Computed properties of ZnBiI (Cmcm)

This crystal was derived from ZnSbI (P21/m; itself a constructed crystal) by replacing Sb by Bi.

r2SCAN+D3(BJ): meta-GGA DFT (our DFT code), gave the structure
HSE06+D3(BJ): hybrid DFT (our DFT code), relaxed for itself
rVV10: plane-wave DFT (our DFT code), relaxed for itself

Computing times, on virtual CPUs of a shared AMD EPYC server
Method | k-points | One run
r2SCAN+D3(BJ) (our DFT code) | 5×6×5 | 57 s on 1 CPU
rVV10 (our DFT code) | 5×6×5 | 34 s on 1 CPU
r2SCAN+rVV10 (our DFT code) | 5×6×5 | 50 s on 1 CPU
revM11 (VASP) | 3×3×3 | not given
HSE06+D3(BJ) (our DFT code) | 5×6×5 | 72 s on 4 CPUs
One run is the wall time to compute the 6-atom cell from scratch, at fixed geometry with those k-points, plus any analysis of its bands, orbitals and charges, which differs between methods.

Spin-orbit coupling is left out of the properties listed below, though the crystal holds Bi and I. The formation energy's elemental references include the I2 molecule. HSE06+D3(BJ) (our DFT code): In tests on layered crystals, this functional made a layer's own lattice about 1% too small, and put the layers about 3% too close.

Band gap (eV): r2SCAN+D3(BJ) gives 0.21, HSE06+D3(BJ) gives 0.53, rVV10 gives 0.00
Formation energy (eV/atom): r2SCAN+D3(BJ) gives −0.373, HSE06+D3(BJ) gives −0.384, rVV10 gives −0.371
Volume per atom (Å³): r2SCAN+D3(BJ) gives 35.78, HSE06+D3(BJ) gives 34.13, rVV10 gives 36.93
Harmonic-mean electron mass (m_e): HSE06+D3(BJ) gives 0.100
Harmonic-mean hole mass (m_e): HSE06+D3(BJ) gives 0.15

The r2SCAN+D3(BJ) gap is so narrow that the bands may be crossed or inverted.

At 0 K, r2SCAN+D3(BJ) finds no imaginary vibration at the zone centre, though rVV10 finds a vibration that is very soft or unstable.

The crystal is orthorhombic (Cmcm). Its primitive cell in extended XYZ format, in Å:
6
Lattice="4.7818 0 -0.0034 0 4.2842 0 -2.3834 0 10.4803" pbc="T T T"
Zn 0.002 3.213 2.268
Zn 2.397 1.071 8.208
Bi 2.392 3.213 1.02
Bi 0.007 1.071 9.457
I 2.396 3.213 6.604
I 0.003 1.071 3.873